Relaxed point defects in YAl7N8 (Cm)

Each is one defect in a periodic cell, named by the atoms that it adds and removes. Nearby atoms may have rearranged, and its site needn't be the most stable one. Unless it was free, the lattice is the bulk crystal's, which may come from another functional.

Mn in place of one Y atom (Al28MnN32Y3, charge -1, atomic moments summing to 4.5 μB), loosely relaxed in r2SCAN:
64
Lattice="-5.0444 6.3776 5.5567 5.0444 6.3776 -5.5567 -5.1376 6.3776 -5.5599" pbc="T T T"
Al -0.081 11.159 -8.336
N -0.796 9.589 -7.572
Al -2.671 9.576 -7.407
Al -2.529 12.755 -7.373
Al -2.67 15.934 -7.407
N -0.603 12.755 -7.346
Mn -5.077 6.377 -5.55
N -3.013 6.377 -5.523
Al -0.09 6.377 -5.473
N 1.869 6.378 -5.492
Al -5.151 9.509 -5.478
N -3.144 9.576 -5.498
Y -0.059 9.575 -5.547
N 2.139 9.552 -5.516
N -2.958 12.755 -5.515
N -3.143 15.934 -5.497
Al -5.15 16 -5.477
Al -0.061 12.755 -5.443
Al -2.601 7.934 -4.557
Al 2.58 7.946 -4.571
N -0.714 7.84 -4.485
N -5.734 8.016 -4.525
N -5.759 11.001 -4.483
Al -2.551 11.181 -4.526
Al -2.552 14.328 -4.525
N -5.759 14.509 -4.483
N -5.734 17.494 -4.525
N -0.675 11.3 -4.434
Al -0.038 4.817 -2.754
Al -0.038 7.938 -2.754
Al -5.125 7.974 -2.78
N -3.201 4.756 -2.71
N 1.896 4.818 -2.73
N 1.895 7.937 -2.73
N -3.201 7.999 -2.711
Al -5.127 11.121 -2.738
N -3.195 11.143 -2.701
Al -0.03 11.216 -2.673
Al -5.128 14.389 -2.739
N -3.195 14.368 -2.7
N -0.75 6.378 -2.003
N -5.84 9.543 -2.016
N -0.716 12.755 -1.882
Al -2.481 3.191 -1.813
N -0.556 3.2 -1.813
Al -2.627 6.378 -1.844
Al -2.48 9.564 -1.814
N -0.555 9.555 -1.812
Al -7.622 12.755 -1.794
N -5.677 12.755 -1.819
Al -2.588 12.755 -1.786
Y -0.014 6.378 0.01
Y -5.102 9.558 0.009
N -2.905 9.581 0.04
N -3.091 6.378 0.071
Al -2.496 4.746 1.026
Al -2.497 8.009 1.026
Al -7.646 11.198 1
Al -2.464 11.187 0.985
N -5.72 7.833 1.123
N -5.758 11.292 1.072
N -3.148 4.803 2.841
N -3.148 7.952 2.841
Al -5.074 7.917 2.883

Mn in place of one Y atom (Al28MnN32Y3, charge +1, atomic moments summing to 2.8 μB), loosely relaxed in r2SCAN:
64
Lattice="-5.0444 6.3776 5.5567 5.0444 6.3776 -5.5567 -5.1376 6.3776 -5.5599" pbc="T T T"
Al -0.058 11.187 -8.296
N -0.788 9.62 -7.595
Al -2.665 9.589 -7.419
Al -2.539 12.755 -7.365
Al -2.665 15.922 -7.419
N -0.604 12.756 -7.331
Mn -5.135 6.379 -5.535
N -3.25 6.378 -5.507
Al -0.082 6.377 -5.486
N 1.879 6.378 -5.5
Al -5.119 9.525 -5.516
N 2.158 9.522 -5.506
N -3.142 9.573 -5.505
Y -0.064 9.575 -5.55
N -2.975 12.755 -5.516
N -3.142 15.937 -5.505
Al -5.119 15.986 -5.517
N -5.668 7.881 -4.566
Al 2.548 7.929 -4.568
N -5.668 17.63 -4.569
N -0.756 7.822 -4.506
Al -2.627 7.97 -4.53
N -5.748 10.953 -4.483
Al -2.553 11.19 -4.527
Al -2.553 14.32 -4.527
N -5.748 14.557 -4.484
N -0.673 11.304 -4.418
Al -0.044 4.826 -2.765
N 1.902 4.824 -2.753
Al -0.044 7.928 -2.765
N 1.902 7.932 -2.752
N -3.198 4.756 -2.696
Al -5.102 7.947 -2.738
N -3.197 7.999 -2.696
Al -5.126 11.11 -2.735
N -3.184 11.156 -2.694
Al -0.005 11.189 -2.687
Al -5.126 14.401 -2.736
N -3.184 14.354 -2.693
N -0.734 6.377 -1.997
N -5.833 9.514 -2.036
Al -2.473 3.181 -1.81
N -0.549 3.196 -1.82
Al -2.606 6.377 -1.827
Al -2.474 9.574 -1.809
N -0.549 9.558 -1.821
Al -7.657 12.755 -1.832
N -5.719 12.756 -1.807
Al -2.597 12.755 -1.79
N -0.639 12.753 -1.787
Y -0.034 6.378 0.026
Y -5.109 9.557 0.009
Al -5.09 6.377 0.126
N -3.07 6.378 0.084
N -2.887 9.611 0.051
Al -2.489 4.73 1.025
Al -2.488 8.025 1.025
Al -7.672 11.163 1.026
Al -2.497 11.204 0.988
N -5.718 7.826 1.14
N -5.801 11.31 1.051
N -3.14 4.795 2.839
N -3.14 7.961 2.839
Al -5.049 7.942 2.87

Mn in place of one Y atom (Al70MnN80Y9, charge +2, atomic moments summing to 1.9 μB), relaxed in r2SCAN:
160
Lattice="10.2286 -3.1888 5.5615 -4.9978 -3.1888 11.115 0 -12.7551 0" pbc="T T T"
Mn 0.013 -12.754 0.043
Al 0.013 -9.592 0.027
Al 0.017 -3.161 0.027
Al 5.073 -14.317 2.819
Al 0.034 -11.192 2.812
Al 5.078 -11.202 2.813
Al 0.023 -8.025 2.788
N 1.94 -8.004 2.844
Al 5.103 -7.934 2.814
N 1.934 -4.751 2.841
Al 5.099 -4.811 2.821
Al 0.018 -4.731 2.788
Al 0.028 -1.562 2.81
N 1.921 -1.616 2.85
N 1.927 -11.139 2.853
N -0.716 -9.626 3.453
N -0.723 -3.128 3.458
N 4.38 -12.759 3.57
N 4.381 -6.373 3.555
Al 2.515 -12.756 3.742
N 4.584 -9.569 3.747
N -0.512 -6.377 3.718
Al 2.506 -6.377 3.726
Al 2.643 -3.196 3.75
N 4.561 -3.186 3.748
N -0.521 -12.755 3.753
Al 2.661 -9.559 3.757
Y 0.022 -9.572 5.508
Y 0.022 -3.184 5.508
N 2.022 -12.755 5.629
Y 5.149 -12.762 5.576
N 7.368 -12.802 5.613
N 2.216 -9.567 5.601
N 7.148 -9.565 5.631
Y 10.197 -9.563 5.579
Al 0.032 -6.38 5.639
N 2.022 -6.379 5.622
Y 5.146 -6.372 5.562
N 7.366 -6.329 5.616
N 2.214 -3.189 5.601
N 7.031 -3.188 5.634
Al 0.035 -12.754 5.666
Al 5.125 -9.566 5.656
Al 5.039 -3.19 5.66
N 9.692 -14.476 6.488
N 9.69 -4.655 6.487
Al 2.605 -14.366 6.593
Al 7.688 -14.398 6.552
Al -2.45 -14.33 6.574
N -0.579 -14.23 6.643
N 9.613 -11.365 6.613
N -0.58 -11.286 6.637
Al -2.457 -11.175 6.572
Al 7.735 -11.199 6.581
Al 2.631 -11.138 6.585
N 4.509 -11.028 6.643
N 4.509 -8.099 6.643
Al -2.46 -7.956 6.562
Al 2.628 -7.99 6.58
Al 7.733 -7.931 6.582
N -0.582 -7.848 6.621
N 9.611 -7.762 6.614
N -0.582 -4.905 6.628
Al -2.452 -4.805 6.564
Al 2.603 -4.774 6.588
Al 7.686 -4.734 6.553
N 4.476 -14.477 6.656
N 4.476 -4.664 6.656
N -3.096 -14.371 8.408
Al 5.145 -14.39 8.382
N 7.089 -14.394 8.374
Al 0.046 -14.322 8.389
N 1.968 -14.333 8.425
Al 0.072 -11.185 8.375
N 1.995 -11.188 8.413
N -3.101 -11.131 8.399
Al 5.154 -11.125 8.382
N 7.084 -11.139 8.393
N -3.102 -8.004 8.394
Al 5.154 -8.004 8.382
N 7.082 -7.991 8.396
Al 0.069 -7.946 8.361
N 1.995 -7.94 8.41
N -3.097 -4.76 8.403
Al 0.044 -4.815 8.374
N 1.968 -4.806 8.422
Al 5.145 -4.749 8.382
N 7.087 -4.74 8.377
N 4.438 -15.948 9.14
N -0.656 -12.747 9.112
N 4.444 -9.563 9.131
N -0.661 -6.386 9.1
Al 2.561 -15.948 9.291
Al 7.778 -15.943 9.315
Al 2.704 -12.757 9.314
N 4.636 -12.761 9.309
Al 7.639 -12.768 9.253
Al -2.516 -12.739 9.271
Al -2.382 -9.565 9.304
N -0.455 -9.563 9.311
Al 2.566 -9.563 9.286
Al 7.783 -9.567 9.298
Al -2.519 -6.394 9.263
Al 2.701 -6.376 9.32
N 4.639 -6.372 9.35
Al 7.631 -6.365 9.258
Al -2.45 -3.19 9.276
N -0.53 -3.193 9.356
Y 0.078 -12.778 11.129
Y 0.076 -6.355 11.116
N 2.076 -15.958 11.206
Y 5.164 -15.991 11.164
N -3.158 -15.945 11.166
Al 0.087 -15.948 11.217
N 7.357 -15.947 11.161
N -3.022 -12.759 11.173
N 2.272 -12.758 11.168
Al 5.177 -12.757 11.195
N 7.187 -12.761 11.162
N -2.834 -9.563 11.153
Al 0.089 -9.563 11.203
N 2.099 -9.553 11.2
N 7.353 -9.563 11.152
Y 5.155 -9.522 11.16
N -3.018 -6.371 11.17
N 2.273 -6.375 11.176
N 7.177 -6.372 11.18
Al 5.175 -6.377 11.257
Al 2.689 -14.328 12.142
Al 2.683 -11.179 12.14
Al -2.413 -11.132 12.134
Al -2.411 -7.996 12.134
N -0.629 -14.521 12.188
Al -2.487 -14.336 12.153
N 4.563 -14.223 12.193
N 4.562 -11.294 12.191
N -0.538 -11.028 12.19
N -0.533 -8.096 12.195
Al 2.67 -7.939 12.169
Al -2.484 -4.796 12.153
Al 2.676 -4.82 12.172
N -0.622 -4.621 12.193
N 4.544 -7.792 12.321
N 4.545 -4.96 12.325
Al 5.209 -14.304 13.927
Al 5.207 -11.21 13.924
N 2.031 -17.534 13.99
Al 5.241 -17.541 14.019
N 2.016 -14.384 13.961
N 2.035 -11.123 13.973
N 2.051 -7.976 14.001
Al 5.239 -7.969 14.015
N 4.477 -12.758 14.675
Al 2.599 -12.755 14.837
Al 2.747 -15.944 14.861
N 4.674 -15.935 14.865
Al 2.759 -9.566 14.867
N 4.684 -9.576 14.866
Al 2.553 -6.377 14.918
N 4.604 -6.376 15.027

Co in place of one Al atom (Al27CoN32Y4, atomic moments summing to 3.6 μB), loosely relaxed in r2SCAN:
64
Lattice="-5.0444 6.3776 5.5567 5.0444 6.3776 -5.5567 -5.1376 6.3776 -5.5599" pbc="T T T"
Al -0.083 11.132 -8.296
N -0.81 9.572 -7.565
Al -2.685 9.577 -7.407
Al -2.533 12.758 -7.365
N -0.609 12.754 -7.364
Al -2.687 15.947 -7.39
Y -5.091 6.399 -5.551
Al -0.06 6.343 -5.48
N 1.928 6.376 -5.492
Y -0.093 9.546 -5.544
Al -5.172 9.577 -5.466
N -3.188 9.632 -5.52
N 2.103 9.565 -5.517
Y -5.144 12.752 -5.548
N -2.955 12.768 -5.515
Al -0.072 12.754 -5.462
Al -5.167 15.95 -5.467
N -3.165 15.941 -5.488
N -0.64 7.788 -4.463
Co -2.562 7.956 -4.539
Al 2.524 7.988 -4.538
N -5.787 8.109 -4.474
N -5.795 11.03 -4.47
Al -2.56 11.196 -4.531
N -0.687 11.294 -4.467
Al -2.555 14.337 -4.535
N -5.772 14.485 -4.472
N -5.76 17.43 -4.483
N -3.204 4.758 -2.712
Al -0.036 4.814 -2.736
N 1.889 4.822 -2.717
Al -0.033 7.926 -2.718
N 1.888 7.944 -2.705
Al -5.144 8.012 -2.733
Al -5.13 11.122 -2.742
N -3.204 11.14 -2.708
Al -0.039 11.196 -2.733
Al -5.12 14.39 -2.742
N -3.2 14.379 -2.71
N -3.23 8.016 -2.642
N -0.763 6.369 -1.991
N -5.862 9.573 -1.996
N -0.752 12.755 -1.98
Al -2.496 3.19 -1.805
N -0.568 3.188 -1.805
Al -2.635 6.377 -1.829
Al -2.479 9.578 -1.802
N -0.557 9.564 -1.812
Al -7.556 12.753 -1.848
N -5.638 12.758 -1.821
Al -2.626 12.759 -1.826
Y -5.075 9.548 -0.002
N -7.941 12.714 0.012
N -3.117 6.379 0.075
N -2.888 9.577 0.054
Al -2.529 4.759 1.02
Al -2.505 7.992 1.022
Al -7.584 11.15 1.033
Al -2.497 11.158 1.018
N -5.73 7.838 1.09
N -5.718 11.265 1.082
N -3.164 4.812 2.847
Al -5.088 7.939 2.823
N -3.16 7.945 2.848

Co in place of one Al atom (Al27CoN32Y4, charge +2), loosely relaxed in r2SCAN:
64
Lattice="-5.0444 6.3776 5.5567 5.0444 6.3776 -5.5567 -5.1376 6.3776 -5.5599" pbc="T T T"
Al -0.051 11.086 -8.339
N -0.801 9.573 -7.563
Al -2.672 9.558 -7.405
Al -2.56 12.749 -7.378
N -0.577 12.797 -7.397
Al -2.763 15.912 -7.408
Y -0.031 9.554 -5.562
N -2.983 6.355 -5.523
Al -0.062 6.359 -5.463
N 1.964 6.378 -5.48
Y 5.015 6.399 -5.538
N 2.177 9.535 -5.501
Al -5.1 9.62 -5.492
N -3.146 9.557 -5.493
N -2.924 12.746 -5.527
Al -5.15 15.934 -5.478
N -3.124 15.926 -5.511
Al -2.559 7.935 -4.585
N -0.699 7.826 -4.483
Al 2.466 7.971 -4.506
N -5.753 11.033 -4.477
Al -2.527 11.173 -4.547
N -0.659 11.287 -4.484
Al -2.539 14.319 -4.53
N -5.761 14.475 -4.478
N -5.763 17.404 -4.502
N -5.768 8.169 -4.374
Al -5.066 11.175 -2.779
N -3.197 4.721 -2.714
Al -0.04 4.804 -2.746
N 1.892 4.809 -2.708
Al -0.067 7.92 -2.748
N 1.855 7.92 -2.706
Co -5.157 8.009 -2.744
N -3.267 7.973 -2.715
N -3.178 11.128 -2.714
Al -0.027 11.183 -2.74
Al -5.116 14.374 -2.744
N -3.192 14.36 -2.712
N -5.842 9.503 -2.119
N -0.8 6.369 -2.018
N -0.731 12.743 -1.991
Al -2.466 3.16 -1.812
N -0.538 3.171 -1.787
Al -2.66 6.321 -1.815
N -0.564 9.546 -1.817
Al -2.479 9.589 -1.789
Al -7.579 12.739 -1.813
N -5.642 12.725 -1.801
Al -2.608 12.753 -1.834
Y 0.007 6.391 -0.026
Y -5.112 9.546 -0.032
N -2.929 9.556 0.045
Al -5.073 6.385 0.136
N -3.105 6.36 0.076
Al -2.494 4.755 1.025
Al -2.5 7.983 1.027
Al -2.511 11.125 1.023
Al -7.595 11.167 1.014
N -5.704 7.852 1.097
N -5.713 11.26 1.069
N -3.138 4.785 2.845
Al -5.049 7.932 2.826
N -3.135 7.929 2.849

Co in place of one Al atom (Al27CoN32Y4, charge +4), loosely relaxed in r2SCAN:
64
Lattice="-5.0444 6.3776 5.5567 5.0444 6.3776 -5.5567 -5.1376 6.3776 -5.5599" pbc="T T T"
Al -0.045 11.026 -8.363
N -0.802 9.559 -7.55
Al -2.671 9.539 -7.401
Al -2.587 12.707 -7.361
Al -2.968 15.884 -7.416
N -0.522 12.712 -7.33
Y -0.022 9.621 -5.552
Al -0.035 6.342 -5.48
N -3.067 6.361 -5.498
N 1.983 6.395 -5.454
N 2.202 9.534 -5.462
N -3.147 9.552 -5.465
Al -5.07 9.751 -5.507
N -2.905 12.744 -5.51
N -3.104 15.919 -5.524
Al -5.142 16.001 -5.457
Y -5.264 6.643 -5.378
Al -2.511 7.918 -4.622
N -0.654 7.83 -4.524
N -5.727 11.158 -4.527
Al -2.519 11.179 -4.518
Al -2.514 14.324 -4.512
N -5.783 14.544 -4.462
N -5.759 17.495 -4.526
Al 2.31 7.976 -4.444
N -0.663 11.318 -4.407
N -5.914 8.535 -3.924
Al -5.025 11.286 -2.863
Al -0.033 4.755 -2.792
Al -0.123 7.901 -2.764
N -3.192 4.675 -2.709
N 1.897 4.789 -2.705
N -3.142 7.925 -2.705
N 1.782 7.865 -2.653
N -5.916 9.265 -2.673
N -3.171 11.117 -2.677
Al -0.022 11.226 -2.669
N -3.187 14.336 -2.702
Al -5.121 14.364 -2.731
Co -4.894 7.778 -2.55
N -0.809 6.323 -2.06
N -0.685 12.783 -1.881
Al -2.456 3.126 -1.795
N -0.534 3.167 -1.755
Al -2.627 6.214 -1.768
N -0.533 9.538 -1.796
Al -7.62 12.73 -1.788
N -5.664 12.698 -1.79
Al -2.573 12.761 -1.799
Al -2.44 9.606 -1.74
Y -5.229 9.551 -0.253
Y 0.022 6.523 -0.078
N -3.017 9.564 0.039
N -3.098 6.359 0.088
Al -5.053 6.399 0.219
Al -2.48 4.789 1.036
Al -2.535 8.01 1.038
Al -2.534 11.118 1.018
Al -7.607 11.17 1.005
N -5.704 11.21 1.009
N -5.667 7.931 1.076
N -3.129 4.772 2.845
Al -5.03 7.954 2.836
N -3.131 7.921 2.86

Co in place of one Al atom (Al27CoN32Y4, charge -2, atomic moments summing to 1.9 μB), loosely relaxed in r2SCAN:
64
Lattice="-5.0444 6.3776 5.5567 5.0444 6.3776 -5.5567 -5.1376 6.3776 -5.5599" pbc="T T T"
Al -0.07 11.132 -8.297
N -0.809 9.566 -7.604
Al -2.695 9.595 -7.418
N -0.617 12.743 -7.354
Al -2.531 12.756 -7.36
Al -2.695 15.952 -7.381
N -3.227 9.772 -5.606
Al -0.098 6.321 -5.485
N 1.936 6.353 -5.514
Y -4.985 6.464 -5.517
Y -0.28 9.494 -5.504
Al -5.143 9.59 -5.468
N 2.003 9.566 -5.531
Y -5.133 12.729 -5.547
Al -0.072 12.741 -5.453
N -2.949 12.792 -5.509
N -3.177 15.917 -5.486
Al -5.168 15.963 -5.469
Al 2.458 7.99 -4.556
Co -2.564 8.015 -4.452
N -5.835 8.146 -4.465
N -5.831 11.026 -4.473
Al -2.573 11.195 -4.534
Al -2.548 14.348 -4.538
N -5.752 14.476 -4.485
N -5.725 17.465 -4.493
N -0.49 7.726 -4.445
N -0.697 11.32 -4.436
Al -5.143 11.127 -2.753
N -3.196 4.764 -2.723
Al -0.039 4.806 -2.749
N 1.889 4.841 -2.746
Al -0.013 7.908 -2.727
N 1.911 7.939 -2.677
Al -5.157 8.028 -2.731
N -3.212 11.143 -2.705
Al -0.031 11.201 -2.719
Al -5.107 14.385 -2.747
N -3.187 14.374 -2.715
N -3.292 8.023 -2.497
N -0.767 6.355 -1.976
N -5.882 9.597 -1.989
N -5.629 12.758 -1.86
N -0.731 12.761 -1.947
Al -2.531 3.196 -1.792
N -0.595 3.186 -1.803
Al -2.644 6.391 -1.821
Al -2.468 9.561 -1.822
N -0.544 9.56 -1.812
Al -7.552 12.736 -1.841
Al -2.611 12.753 -1.816
N -7.894 12.608 -0.057
Y -5.004 9.515 -0.038
N -3.123 6.376 0.093
N -2.826 9.591 0.07
Al -2.568 4.734 1.005
Al -2.483 7.99 1.026
Al -7.564 11.141 0.996
Al -2.466 11.185 1.003
N -5.721 7.846 1.09
N -5.691 11.192 1.07
N -3.17 4.797 2.823
Al -5.092 7.942 2.829
N -3.163 7.951 2.839

Co in place of one Al atom (Al27CoN32Y4, charge -4), loosely relaxed in r2SCAN:
64
Lattice="-5.0444 6.3776 5.5567 5.0444 6.3776 -5.5567 -5.1376 6.3776 -5.5599" pbc="T T T"
Al -0.033 11.113 -8.274
N -0.766 9.548 -7.62
Al -2.687 9.505 -7.385
Al -2.501 12.741 -7.315
N -0.607 12.703 -7.327
Al -2.658 15.985 -7.323
N -3.17 10.031 -5.61
Y -5.095 12.609 -5.577
Y -5.136 6.509 -5.482
Y -0.514 9.407 -5.475
N 1.908 9.606 -5.54
N -2.928 12.853 -5.468
Al -5.145 15.943 -5.463
Al -5.064 9.462 -5.434
N -3.167 15.947 -5.448
Co -2.995 8.1 -5.312
Al 2.175 7.975 -4.514
N -5.824 10.959 -4.456
Al -2.518 11.318 -4.486
N -5.682 14.4 -4.523
Al -2.532 14.39 -4.526
N -5.688 17.412 -4.459
N 0.121 7.702 -4.435
N -6.032 8.134 -4.385
N -0.643 11.318 -4.424
Al -0.031 4.812 -2.764
Al -5.079 14.373 -2.752
N -3.172 4.768 -2.705
N 1.901 4.827 -2.741
Al 0.059 7.911 -2.667
Al -5.193 8.034 -2.717
Al -5.147 11.126 -2.741
N -3.198 11.159 -2.702
Al 0.027 11.211 -2.713
N -3.163 14.374 -2.7
N 1.949 7.952 -2.502
N -3.366 8.043 -2.381
N -0.779 6.378 -2.006
N -0.701 12.766 -1.985
N -5.858 9.622 -1.927
N -0.599 3.207 -1.807
Al -2.659 6.419 -1.839
Al -2.465 9.553 -1.835
N -0.535 9.567 -1.831
Al -2.566 12.747 -1.83
N -5.614 12.764 -1.832
Al -7.57 12.875 -1.756
Al -2.542 3.21 -1.745
Y -4.922 9.498 -0.019
N -7.98 12.585 0.014
N -3.004 12.617 -0.006
N -3.083 6.347 0.082
Al -5.065 6.353 0.109
N -2.744 9.576 0.058
Al -5.014 12.655 0.054
Al -2.565 4.7 1.015
Al -2.422 7.953 0.961
Al -2.411 11.138 1.03
Al -7.572 11.156 1.028
N -5.684 11.202 1.049
N -5.709 7.85 1.084
N -3.156 7.967 2.678
Al -5.053 7.961 2.836
N -3.13 4.826 2.861

Co in place of one Al atom (Al27CoN32Y4, charge -3, atomic moments summing to 1.1 μB), loosely relaxed in r2SCAN:
64
Lattice="-5.0444 6.3776 5.5567 5.0444 6.3776 -5.5567 -5.1376 6.3776 -5.5599" pbc="T T T"
Al -0.045 11.12 -8.276
N -0.786 9.551 -7.611
Al -2.681 9.57 -7.427
N -0.617 12.708 -7.328
Al -2.513 12.751 -7.317
Al -2.67 15.97 -7.331
N -3.184 9.931 -5.613
Y -5.153 6.494 -5.486
Y -0.398 9.45 -5.481
N 1.935 9.61 -5.549
N -2.95 12.82 -5.469
Al -5.154 15.949 -5.458
N -3.173 15.943 -5.451
Al -5.137 9.496 -5.428
Al -0.035 12.732 -5.448
Co -2.975 8.093 -5.184
Al 2.182 7.971 -4.516
N -5.828 10.986 -4.462
Al -2.536 11.278 -4.5
N -5.714 14.425 -4.505
Al -2.543 14.374 -4.528
N -5.705 17.42 -4.458
N 0.084 7.714 -4.443
N -6.029 8.143 -4.4
N -0.664 11.314 -4.426
Al -0.049 4.817 -2.763
N -3.183 4.775 -2.714
N 1.887 4.843 -2.741
Al 0.037 7.916 -2.674
Al -5.201 8.034 -2.722
Al -5.146 11.127 -2.746
N -3.205 11.145 -2.708
Al 0.001 11.201 -2.711
Al -5.09 14.375 -2.75
N -3.175 14.372 -2.703
N 1.933 7.947 -2.52
N -3.367 8.049 -2.409
N -0.793 6.38 -2.01
N -0.71 12.766 -1.984
N -5.872 9.623 -1.946
Al -2.542 3.21 -1.768
N -0.598 3.196 -1.801
Al -2.671 6.428 -1.837
Al -2.477 9.549 -1.812
N -0.55 9.565 -1.815
Al -2.578 12.742 -1.838
Al -7.571 12.783 -1.804
N -5.627 12.761 -1.837
Y 0.012 6.281 -0.016
Y -4.964 9.505 -0.027
N -7.986 12.601 -0.025
N -3.017 12.628 -0.007
N -3.095 6.361 0.093
N -2.786 9.573 0.079
Al -5.024 12.661 0.053
Al -2.57 4.715 1.011
Al -2.453 7.964 1.001
Al -2.431 11.144 1.024
Al -7.58 11.166 1.015
N -5.699 11.214 1.049
N -5.716 7.847 1.083
N -3.15 4.803 2.847
Al -5.071 7.955 2.827
N -3.153 7.959 2.77

Co in place of one Al atom (Al27CoN32Y4, charge -1, atomic moments summing to 2.8 μB), loosely relaxed in r2SCAN:
64
Lattice="-5.0444 6.3776 5.5567 5.0444 6.3776 -5.5567 -5.1376 6.3776 -5.5599" pbc="T T T"
Al -0.083 11.135 -8.282
N -0.811 9.564 -7.561
Al -2.688 9.566 -7.405
Co -2.519 12.756 -7.387
Al -2.688 15.945 -7.405
N -0.471 12.756 -7.343
Y -0.037 9.571 -5.56
Y -5.083 12.756 -5.596
N -2.977 6.378 -5.519
Al -0.071 6.378 -5.469
N 1.935 6.378 -5.486
Y 5.02 6.378 -5.541
Al -5.167 9.574 -5.463
N -3.164 9.572 -5.492
N 2.149 9.589 -5.526
Al -0.083 12.756 -5.458
Al -5.167 15.938 -5.463
N -3.164 15.94 -5.492
N -2.938 12.756 -5.396
N -0.703 7.844 -4.499
Al -2.567 7.959 -4.547
Al 2.528 8.01 -4.529
N -5.776 8.112 -4.465
N -5.763 11.052 -4.482
Al -2.55 11.175 -4.51
N -0.672 11.278 -4.459
Al -2.55 14.336 -4.51
N -5.763 14.459 -4.482
N -5.776 17.4 -4.465
N 1.827 4.706 -2.779
Al -0.051 4.808 -2.762
Al -0.051 7.949 -2.762
N 1.827 8.05 -2.779
N -3.193 4.744 -2.723
Al -5.127 7.999 -2.726
N -3.193 8.013 -2.723
Al -5.129 11.129 -2.744
N -3.207 11.125 -2.685
Al -0.029 11.194 -2.732
Al -5.129 14.382 -2.744
N -3.207 14.386 -2.685
N -0.777 6.378 -2.029
N -5.855 9.57 -2.004
N -0.761 12.756 -1.998
Al -2.481 3.194 -1.811
N -0.566 3.181 -1.801
Al -2.652 6.378 -1.836
Al -2.481 9.562 -1.811
N -0.566 9.576 -1.801
Al -7.577 12.756 -1.807
N -5.65 12.756 -1.808
Al -2.635 12.756 -1.831
N -2.895 9.545 0.031
Y -5.081 9.563 -0.003
N -3.109 6.378 0.076
Al -2.499 4.783 1.02
Al -2.499 7.973 1.02
Al -2.516 11.124 1.028
Al -7.612 11.175 1.01
N -5.716 7.856 1.098
N -5.748 11.29 1.058
N -3.152 4.831 2.85
Al -5.073 7.941 2.825
N -3.152 7.926 2.85

Co in place of one Al atom (Al27CoN32Y4, charge +1, atomic moments summing to 4.4 μB), loosely relaxed in r2SCAN:
64
Lattice="-5.0444 6.3776 5.5567 5.0444 6.3776 -5.5567 -5.1376 6.3776 -5.5599" pbc="T T T"
Al -0.081 11.135 -8.289
N -0.796 9.576 -7.546
Al -2.672 9.575 -7.419
Al -2.531 12.758 -7.368
N -0.604 12.763 -7.367
Al -2.678 15.952 -7.391
Y -5.116 6.389 -5.56
Al -0.045 6.328 -5.492
N -2.903 6.364 -5.523
N 1.924 6.383 -5.49
Y -0.11 9.519 -5.524
Al -5.176 9.574 -5.471
N -3.15 9.595 -5.508
N 2.086 9.563 -5.512
Y -5.148 12.755 -5.547
N -2.959 12.76 -5.519
Al -0.063 12.754 -5.47
N -3.16 15.948 -5.49
Al -5.164 15.952 -5.459
Co -2.59 7.934 -4.528
Al 2.533 7.992 -4.54
N -5.781 8.105 -4.485
N -5.789 11.026 -4.475
Al -2.547 11.204 -4.527
N -0.671 11.285 -4.481
Al -2.554 14.331 -4.535
N -5.772 14.488 -4.468
N -5.763 17.429 -4.476
N -0.72 7.753 -4.419
N -3.204 4.758 -2.708
Al -0.032 4.816 -2.735
N 1.889 4.819 -2.716
Al -5.158 8.009 -2.742
N -3.215 8.003 -2.68
Al -0.018 7.951 -2.679
N 1.888 7.951 -2.712
Al -5.126 11.124 -2.746
N -3.203 11.14 -2.713
Al -0.032 11.205 -2.739
Al -5.113 14.395 -2.742
N -3.199 14.38 -2.712
N -0.761 6.385 -2.005
N -5.851 9.571 -2.002
N -0.756 12.756 -1.99
Al -7.557 12.763 -1.863
Al -2.501 3.187 -1.801
N -0.566 3.194 -1.803
Al -2.633 6.363 -1.824
Al -2.474 9.594 -1.805
N -0.555 9.577 -1.81
N -5.645 12.763 -1.808
Al -2.628 12.763 -1.834
Y -5.084 9.551 -0.001
N -2.895 9.574 0.041
N -3.107 6.381 0.069
Al -2.529 4.759 1.017
Al -2.505 7.994 1.017
Al -7.591 11.136 1.049
Al -2.499 11.153 1.019
N -5.728 7.836 1.085
N -5.729 11.285 1.082
Al -5.089 7.942 2.818
N -3.159 7.95 2.847
N -3.156 4.82 2.852

Co in place of one Al atom (Al27CoN32Y4, charge +3, atomic moments summing to 0.9 μB), loosely relaxed in r2SCAN:
64
Lattice="-5.0444 6.3776 5.5567 5.0444 6.3776 -5.5567 -5.1376 6.3776 -5.5599" pbc="T T T"
Al -0.051 11.076 -8.357
N -0.802 9.576 -7.575
Al -2.671 9.562 -7.416
Al -2.574 12.756 -7.389
N -0.57 12.825 -7.405
Al -2.779 15.917 -7.408
Y -0.037 9.551 -5.572
N -2.999 6.355 -5.531
Al -0.059 6.354 -5.468
N 1.967 6.379 -5.487
Y 4.994 6.405 -5.544
N 2.174 9.53 -5.506
Al -5.084 9.615 -5.513
N -3.14 9.561 -5.501
N -2.931 12.75 -5.535
Al -5.145 15.932 -5.487
N -3.119 15.926 -5.516
Al -2.56 7.931 -4.611
Al -2.52 11.173 -4.551
N -0.706 7.82 -4.484
Al 2.452 7.968 -4.512
N -5.761 10.993 -4.455
N -0.654 11.287 -4.492
Al -2.547 14.323 -4.531
N -5.754 14.462 -4.493
N -5.767 17.4 -4.513
N -5.763 8.182 -4.367
Al -0.036 4.799 -2.762
Al -0.066 7.932 -2.752
Al -5.05 11.194 -2.767
Al -5.114 14.374 -2.754
N -3.2 4.726 -2.721
N 1.895 4.817 -2.714
N 1.856 7.928 -2.712
Co -5.138 8.01 -2.747
N -3.286 7.985 -2.728
N -3.17 11.134 -2.72
Al -0.026 11.186 -2.742
N -3.195 14.363 -2.716
N -5.828 9.505 -2.142
N -0.802 6.374 -2.028
N -0.727 12.747 -1.998
Al -2.468 3.159 -1.818
N -0.538 3.179 -1.792
Al -2.659 6.306 -1.816
N -0.563 9.547 -1.824
Al -2.473 9.61 -1.779
Al -7.586 12.74 -1.819
N -5.646 12.731 -1.803
Al -2.605 12.762 -1.839
Y -0.008 6.363 -0.029
Y -5.132 9.534 -0.034
N -2.944 9.553 0.041
Al -5.062 6.385 0.145
N -3.095 6.359 0.069
Al -2.511 4.744 1.027
Al -2.499 7.988 1.023
Al -2.518 11.123 1.014
Al -7.599 11.17 1.003
N -5.707 7.846 1.098
N -5.716 11.257 1.059
N -3.138 4.784 2.841
Al -5.042 7.938 2.823
N -3.132 7.933 2.842
